Relaxed structures from a DFT study of Fe on Si's site at the Lomer edge dislocation in Si (Fd-3m)

They can include metastable forms and reference structures, such as a clean host or a free molecule. Learned potentials proposed many of the starting structures, and made any amorphous part.

The defect in the dipole's cell (FeSi559, charge -1, net moment 3 μB), relaxed in r2SCAN:
560
Lattice="19.118 -19.3038 -1.9265 19.1181 19.3038 1.9234 0 0 15.3992" pbc="T T T"
Si 19.198 -17.247 -0.001
Si 21.215 -15.864 -0.002
Si 17.389 -15.839 -0.002
Si 15.896 -11.672 -0.001
Si 19.629 -11.732 -0.002
Si 23.468 -11.727 -0.002
Si 12.129 -11.551 -0.001
Si 25.449 -10.364 -0.002
Si 14.053 -10.284 -0.001
Si 17.785 -10.309 -0.001
Si 21.552 -10.337 -0.002
Si 8.275 -6.476 -0.001
Si 12.122 -6.465 -0.001
Si 15.845 -6.279 -0.001
Si 19.543 -6.171 -0.002
Si 23.403 -6.153 -0.002
Si 27.361 -6.039 -0.002
Si 31.279 -6.034 -0.002
Si 10.195 -5.239 -0.001
Si 6.492 -5.027 -0.001
Si 13.904 -5.012 -0.001
Si 17.598 -4.777 -0.001
Si 21.405 -4.78 -0.002
Si 25.308 -4.742 -0.002
Si 33.342 -4.74 -0.002
Si 29.321 -4.571 -0.002
Si 9.007 -1.244 -0.001
Si 11.389 -1.24 0.001
Si 5.412 -0.767 0
Si 1.542 -0.71 0
Si 14.992 -0.735 -0.001
Si 22.725 -0.728 -0.002
Si 35.906 -0.665 -0.003
Si 26.697 -0.559 -0.003
Si 18.979 -0.461 0.001
Si 31.966 -0.542 -0.003
Si 18.85 -18.592 1.924
Si 17.579 -14.481 1.923
Si 21.394 -14.492 1.923
Si 19.531 -13.101 1.923
Si 23.395 -13.131 1.923
Si 15.827 -12.986 1.924
Si 10.196 -9.012 1.923
Si 14.058 -8.996 1.922
Si 17.788 -8.97 1.922
Si 21.554 -8.944 1.922
Si 25.45 -8.928 1.923
Si 29.315 -8.927 1.924
Si 8.259 -7.755 1.923
Si 12.127 -7.743 1.923
Si 15.902 -7.603 1.919
Si 23.473 -7.559 1.921
Si 19.632 -7.546 1.92
Si 27.383 -7.484 1.924
Si 10.199 -3.992 1.925
Si 6.587 -3.725 1.924
Si 13.821 -3.706 1.922
Si 17.442 -3.381 1.898
Si 21.243 -3.401 1.921
Si 25.197 -3.363 1.938
Si 33.469 -3.341 1.923
Si 29.323 -3.112 1.926
Si 8.508 -2.479 1.923
Si 11.889 -2.476 1.924
Si 4.989 -2.102 1.925
Si 15.416 -2.077 1.916
Si 23.125 -2.038 1.91
Si 35.574 -2.02 1.922
Si 19.261 -1.947 1.881
Si 27.081 -1.904 1.924
Si 31.574 -1.895 1.923
Si 7.936 1.896 1.925
Si 12.437 1.899 1.926
Si 3.937 2.023 1.925
Si 16.419 2.045 1.927
Si 20.164 1.976 1.918
Si 24.091 2.057 1.897
Si 34.521 2.103 1.922
Si 27.616 2.472 1.918
Si 31.002 2.484 1.924
Si 10.188 3.112 1.925
Si 6.041 3.344 1.924
Si 22.046 3.346 1.886
Si 14.323 3.354 1.931
Si 18.257 3.458 1.95
Si 25.677 3.696 1.918
Si 32.924 3.728 1.924
Si 29.304 3.989 1.922
Si 8.256 7.486 1.925
Si 12.128 7.485 1.925
Si 19.877 7.547 1.921
Si 16.031 7.57 1.924
Si 23.603 7.598 1.916
Si 27.378 7.74 1.921
Si 10.195 8.928 1.925
Si 14.055 8.937 1.925
Si 17.956 8.948 1.924
Si 21.721 8.97 1.922
Si 25.446 8.992 1.921
Si 29.309 9.009 1.922
Si 23.682 12.988 1.923
Si 16.114 13.135 1.924
Si 19.978 13.104 1.924
Si 18.116 14.495 1.924
Si 21.93 14.483 1.923
Si 19.199 -17.247 3.849
Si 21.215 -15.864 3.848
Si 17.39 -15.838 3.848
Si 15.896 -11.672 3.848
Si 19.628 -11.732 3.848
Si 23.468 -11.728 3.848
Si 12.129 -11.551 3.847
Si 25.449 -10.364 3.848
Si 14.052 -10.284 3.846
Si 17.785 -10.309 3.847
Si 21.551 -10.337 3.847
Si 8.273 -6.48 3.849
Si 12.121 -6.467 3.847
Si 15.847 -6.277 3.836
Si 19.538 -6.176 3.844
Si 23.402 -6.157 3.847
Si 31.279 -6.034 3.849
Si 10.194 -5.242 3.849
Si 6.492 -5.028 3.849
Si 13.904 -5.013 3.845
Si 17.601 -4.77 3.824
Si 21.401 -4.789 3.838
Si 33.342 -4.74 3.848
Si 29.321 -4.573 3.849
Si 9.004 -1.246 3.849
Si 14.979 -0.756 3.848
Si 22.723 -0.676 3.829
Si 35.905 -0.665 3.847
Si 26.668 -0.548 3.844
Si 31.963 -0.541 3.847
Si 7.545 0.544 3.85
Si 12.84 0.548 3.849
Si 16.784 0.68 3.844
Si 24.528 0.758 3.842
Si 34.098 0.769 3.847
Si 28.121 1.245 3.846
Si 30.504 1.247 3.847
Si 6.167 4.743 3.849
Si 21.908 4.756 3.814
Si 25.6 5.007 3.839
Si 33.018 5.029 3.848
Si 29.31 5.238 3.846
Si 8.229 6.038 3.85
Si 19.976 6.176 3.845
Si 23.656 6.271 3.832
Si 27.382 6.462 3.845
Si 31.231 6.475 3.846
Si 17.957 10.341 3.848
Si 21.724 10.31 3.846
Si 25.454 10.282 3.844
Si 14.058 10.371 3.85
Si 16.041 11.732 3.849
Si 19.881 11.735 3.848
Si 23.613 11.673 3.847
Si 12.134 11.822 3.85
Si 22.12 15.84 3.849
Si 18.295 15.867 3.849
Si 20.312 17.249 3.848
Si 27.363 -6.044 3.855
Si 25.311 -4.752 3.855
Si 11.386 -1.244 3.85
Si 5.411 -0.767 3.85
Si 1.541 -0.71 3.85
Si 18.853 -0.701 3.856
Si 3.604 0.668 3.85
Si 20.655 0.728 3.863
Si 10.189 4.575 3.85
Si 14.206 4.749 3.854
Si 18.087 4.823 3.862
Si 12.149 6.041 3.853
Si 16.095 6.18 3.858
Si 18.85 -18.592 5.774
Si 17.579 -14.48 5.773
Si 21.394 -14.492 5.773
Si 19.531 -13.1 5.773
Si 23.395 -13.131 5.772
Si 15.827 -12.985 5.774
Si 10.194 -9.014 5.773
Si 14.058 -8.994 5.768
Si 17.786 -8.971 5.771
Si 21.552 -8.946 5.772
Si 25.449 -8.93 5.773
Si 29.315 -8.927 5.776
Si 8.255 -7.76 5.774
Si 12.126 -7.744 5.772
Si 15.903 -7.601 5.763
Si 23.471 -7.561 5.771
Si 19.629 -7.548 5.769
Si 27.383 -7.487 5.777
Si 10.193 -3.995 5.774
Si 6.584 -3.726 5.774
Si 13.808 -3.718 5.773
Si 17.392 -3.452 5.772
Si 21.219 -3.431 5.771
Si 25.166 -3.342 5.771
Si 33.465 -3.341 5.773
Si 29.315 -3.109 5.773
Si 8.505 -2.479 5.774
Si 11.882 -2.48 5.774
Si 4.987 -2.102 5.775
Si 15.403 -2.092 5.771
Si 19.199 -2.047 5.775
Si 23.058 -2.014 5.765
Si 35.572 -2.02 5.772
Si 27.06 -1.893 5.772
Si 31.57 -1.893 5.772
Si 7.938 1.895 5.774
Si 12.447 1.896 5.775
Si 3.937 2.022 5.775
Si 16.448 2.024 5.774
Si 20.305 2.049 5.788
Si 24.104 2.09 5.769
Si 34.522 2.104 5.772
Si 27.624 2.48 5.772
Si 31.002 2.48 5.772
Si 10.192 3.112 5.775
Si 6.043 3.344 5.774
Si 14.341 3.345 5.775
Si 18.288 3.44 5.776
Si 22.114 3.451 5.772
Si 25.697 3.717 5.771
Si 32.924 3.726 5.772
Si 29.314 3.995 5.773
Si 8.256 7.487 5.775
Si 12.127 7.487 5.777
Si 16.029 7.578 5.779
Si 19.881 7.55 5.769
Si 23.603 7.597 5.759
Si 27.378 7.74 5.769
Si 10.194 8.929 5.776
Si 14.053 8.941 5.778
Si 17.958 8.949 5.773
Si 21.724 8.974 5.771
Si 25.446 8.992 5.766
Si 29.309 9.009 5.771
Si 23.683 12.987 5.772
Si 16.115 13.135 5.774
Si 19.979 13.103 5.774
Si 18.116 14.495 5.774
Si 21.931 14.482 5.773
Si 19.199 -17.246 7.698
Si 21.215 -15.864 7.698
Si 17.39 -15.838 7.698
Si 15.896 -11.67 7.698
Si 19.627 -11.731 7.698
Si 23.467 -11.728 7.697
Si 12.133 -11.545 7.7
Si 25.448 -10.365 7.697
Si 10.192 -10.293 7.7
Si 14.057 -10.276 7.699
Si 17.784 -10.307 7.698
Si 21.55 -10.337 7.698
Si 8.27 -6.482 7.699
Si 12.116 -6.47 7.699
Si 15.829 -6.303 7.699
Si 19.533 -6.186 7.698
Si 23.398 -6.161 7.698
Si 27.353 -6.034 7.698
Si 31.276 -6.033 7.698
Si 10.19 -5.243 7.699
Si 6.49 -5.028 7.699
Si 13.899 -5.019 7.699
Si 17.579 -4.809 7.698
Si 21.397 -4.798 7.698
Si 25.292 -4.736 7.697
Si 33.34 -4.74 7.698
Si 29.315 -4.57 7.698
Si 9.003 -1.246 7.699
Si 11.385 -1.246 7.699
Si 5.41 -0.767 7.7
Si 14.978 -0.762 7.699
Si 1.54 -0.71 7.7
Si 18.852 -0.706 7.699
Si 22.725 -0.672 7.698
Si 35.905 -0.665 7.697
Si 26.666 -0.545 7.697
Si 31.963 -0.541 7.697
Si 7.545 0.544 7.699
Si 12.841 0.545 7.699
Si 3.604 0.668 7.7
Si 16.785 0.672 7.699
Si 20.661 0.71 7.698
Si 24.53 0.764 7.698
Si 34.098 0.769 7.697
Si 28.122 1.247 7.697
Si 30.504 1.248 7.698
Si 10.192 4.574 7.699
Si 6.168 4.743 7.699
Si 14.216 4.741 7.699
Si 18.108 4.808 7.699
Si 21.929 4.809 7.698
Si 25.607 5.017 7.698
Si 33.018 5.029 7.697
Si 29.316 5.242 7.698
Si 8.231 6.038 7.699
Si 12.155 6.036 7.699
Si 16.107 6.17 7.699
Si 19.977 6.189 7.699
Si 23.678 6.303 7.698
Si 27.39 6.469 7.698
Si 31.236 6.481 7.698
Si 17.959 10.34 7.699
Si 21.726 10.309 7.698
Si 25.449 10.274 7.697
Si 14.055 10.376 7.7
Si 16.042 11.731 7.699
Si 19.882 11.734 7.699
Si 23.614 11.672 7.698
Si 12.132 11.825 7.7
Si 22.118 15.84 7.698
Si 18.293 15.866 7.699
Si 20.31 17.249 7.698
Si 18.85 -18.592 9.623
Si 17.579 -14.48 9.623
Si 21.393 -14.492 9.623
Si 19.53 -13.1 9.623
Si 23.394 -13.131 9.622
Si 15.827 -12.984 9.623
Si 10.196 -9.012 9.626
Si 14.06 -8.994 9.63
Si 17.786 -8.972 9.626
Si 21.552 -8.946 9.624
Si 25.45 -8.93 9.622
Si 29.316 -8.929 9.619
Si 8.259 -7.755 9.626
Si 12.127 -7.743 9.626
Si 15.903 -7.6 9.635
Si 23.471 -7.562 9.624
Si 19.629 -7.548 9.627
Si 27.384 -7.488 9.618
Si 10.193 -3.995 9.623
Si 6.584 -3.725 9.624
Si 13.808 -3.718 9.624
Si 17.392 -3.452 9.624
Si 21.219 -3.43 9.625
Si 25.166 -3.343 9.624
Si 33.465 -3.341 9.623
Si 29.314 -3.109 9.622
Si 8.505 -2.479 9.624
Si 11.882 -2.48 9.624
Si 4.987 -2.102 9.625
Si 15.403 -2.092 9.626
Si 19.199 -2.047 9.623
Si 23.059 -2.015 9.631
Si 35.572 -2.02 9.622
Si 27.06 -1.893 9.623
Si 31.57 -1.893 9.622
Si 7.938 1.895 9.624
Si 12.447 1.896 9.624
Si 3.937 2.023 9.624
Si 16.448 2.024 9.624
Si 20.306 2.049 9.609
Si 24.104 2.09 9.627
Si 34.522 2.104 9.622
Si 27.624 2.48 9.623
Si 31.003 2.48 9.623
Si 10.193 3.112 9.624
Si 6.043 3.344 9.624
Si 14.341 3.345 9.624
Si 18.289 3.439 9.622
Si 22.114 3.451 9.625
Si 25.697 3.717 9.624
Si 32.924 3.727 9.622
Si 29.313 3.995 9.623
Si 8.256 7.486 9.624
Si 12.129 7.484 9.622
Si 16.029 7.577 9.62
Si 19.882 7.55 9.628
Si 23.604 7.598 9.636
Si 27.379 7.741 9.625
Si 10.196 8.925 9.623
Si 14.054 8.94 9.621
Si 17.958 8.949 9.625
Si 21.724 8.974 9.625
Si 25.447 8.993 9.629
Si 23.681 12.986 9.623
Si 16.113 13.135 9.624
Si 19.978 13.103 9.624
Si 18.115 14.495 9.624
Si 21.929 14.482 9.623
Si 19.198 -17.246 11.548
Si 21.215 -15.864 11.548
Si 17.389 -15.838 11.548
Si 15.896 -11.672 11.549
Si 19.628 -11.732 11.549
Si 23.468 -11.728 11.548
Si 25.449 -10.365 11.548
Si 21.552 -10.337 11.549
Si 23.402 -6.158 11.548
Si 27.364 -6.045 11.54
Si 31.28 -6.036 11.546
Si 6.492 -5.027 11.55
Si 25.311 -4.753 11.539
Si 33.342 -4.741 11.547
Si 29.321 -4.574 11.545
Si 9.004 -1.245 11.549
Si 11.386 -1.244 11.549
Si 5.411 -0.767 11.549
Si 14.98 -0.756 11.55
Si 1.541 -0.71 11.549
Si 18.854 -0.7 11.542
Si 35.905 -0.665 11.547
Si 31.963 -0.541 11.547
Si 7.545 0.544 11.549
Si 12.84 0.548 11.549
Si 3.604 0.668 11.549
Si 20.655 0.729 11.534
Si 34.098 0.769 11.546
Si 28.121 1.245 11.548
Si 30.504 1.247 11.548
Si 10.189 4.574 11.549
Si 6.167 4.743 11.549
Si 14.207 4.747 11.545
Si 18.088 4.823 11.536
Si 33.018 5.031 11.546
Si 29.312 5.241 11.549
Si 8.229 6.038 11.549
Si 12.15 6.039 11.546
Si 16.096 6.18 11.541
Si 31.233 6.479 11.547
Si 17.957 10.341 11.55
Si 14.058 10.37 11.548
Si 16.041 11.731 11.549
Si 19.881 11.735 11.549
Si 23.613 11.673 11.549
Si 12.134 11.821 11.548
Si 22.118 15.84 11.548
Si 18.293 15.867 11.549
Si 20.31 17.249 11.548
Si 12.129 -11.551 11.55
Si 14.052 -10.284 11.551
Si 17.785 -10.309 11.551
Si 8.275 -6.477 11.551
Si 12.122 -6.466 11.551
Si 15.848 -6.277 11.562
Si 19.538 -6.176 11.552
Si 10.195 -5.239 11.55
Si 13.905 -5.013 11.554
Si 17.602 -4.77 11.573
Si 21.401 -4.789 11.558
Si 22.723 -0.676 11.567
Si 26.669 -0.548 11.551
Si 16.784 0.68 11.554
Si 24.528 0.758 11.553
Si 21.909 4.757 11.582
Si 25.601 5.008 11.556
Si 19.976 6.176 11.552
Si 23.658 6.272 11.563
Si 27.383 6.463 11.55
Si 21.724 10.31 11.55
Si 25.454 10.282 11.552
Si 18.259 3.457 13.448
Si 18.851 -18.592 13.473
Si 17.579 -14.481 13.473
Si 21.394 -14.492 13.473
Si 19.531 -13.101 13.473
Si 23.395 -13.131 13.472
Si 15.826 -12.987 13.474
Si 10.196 -9.012 13.474
Si 14.058 -8.996 13.475
Si 17.788 -8.97 13.475
Si 21.554 -8.944 13.473
Si 25.451 -8.929 13.472
Si 29.315 -8.927 13.472
Si 8.259 -7.755 13.475
Si 12.127 -7.743 13.475
Si 15.902 -7.603 13.478
Si 23.473 -7.559 13.474
Si 19.632 -7.546 13.476
Si 27.383 -7.484 13.471
Si 10.2 -3.991 13.475
Si 6.587 -3.724 13.474
Si 13.822 -3.706 13.476
Si 17.443 -3.38 13.499
Si 21.243 -3.401 13.475
Si 25.197 -3.363 13.456
Si 33.469 -3.341 13.472
Si 29.324 -3.112 13.469
Si 8.509 -2.479 13.474
Si 11.89 -2.475 13.475
Si 4.989 -2.101 13.474
Si 15.416 -2.076 13.481
Si 23.125 -2.038 13.485
Si 35.573 -2.02 13.472
Si 19.262 -1.946 13.518
Si 27.081 -1.904 13.47
Si 31.574 -1.895 13.472
Si 7.936 1.896 13.474
Si 12.438 1.899 13.473
Si 3.937 2.023 13.474
Si 16.42 2.044 13.471
Si 20.167 1.976 13.48
Si 24.091 2.057 13.498
Si 34.521 2.104 13.471
Si 27.617 2.473 13.476
Si 31.003 2.484 13.471
Si 10.188 3.112 13.474
Si 6.041 3.344 13.474
Si 22.047 3.348 13.508
Si 14.324 3.353 13.469
Si 25.677 3.697 13.477
Si 32.924 3.728 13.47
Si 29.305 3.991 13.472
Si 8.256 7.486 13.474
Si 12.128 7.485 13.473
Si 19.877 7.547 13.476
Si 16.031 7.57 13.474
Si 23.603 7.598 13.479
Si 27.378 7.74 13.474
Si 10.195 8.928 13.473
Si 14.056 8.936 13.474
Si 17.956 8.948 13.474
Si 21.721 8.97 13.474
Si 25.446 8.992 13.475
Si 29.309 9.009 13.474
Si 23.682 12.988 13.473
Si 16.114 13.135 13.474
Si 19.978 13.103 13.474
Si 18.116 14.495 13.474
Si 21.93 14.483 13.473
Si 7.546 0.544 15.399
Si 12.843 0.553 15.399
Si 3.605 0.668 15.399
Si 16.793 0.713 15.399
Si 24.547 0.688 15.397
Fe 20.86 0.796 15.399
Si 34.099 0.768 15.396
Si 28.137 1.237 15.396
Si 30.514 1.252 15.397
Si 10.189 4.574 15.399
Si 6.167 4.743 15.399
Si 14.207 4.745 15.399
Si 18.096 4.8 15.398
Si 21.904 4.762 15.397
Si 25.6 5.007 15.397
Si 33.017 5.028 15.397
Si 29.31 5.238 15.397
Si 8.229 6.038 15.399
Si 12.15 6.039 15.399
Si 16.104 6.167 15.399
Si 19.97 6.173 15.398
Si 23.655 6.27 15.397
Si 27.382 6.461 15.397
Si 31.231 6.475 15.397
Si 17.957 10.34 15.399
Si 21.723 10.31 15.398
Si 25.453 10.282 15.398
Si 14.057 10.371 15.399
Si 16.041 11.731 15.399
Si 19.88 11.734 15.398
Si 23.612 11.673 15.398
Si 12.134 11.822 15.398
Si 22.12 15.841 15.398
Si 18.295 15.867 15.398
Si 20.312 17.249 15.398
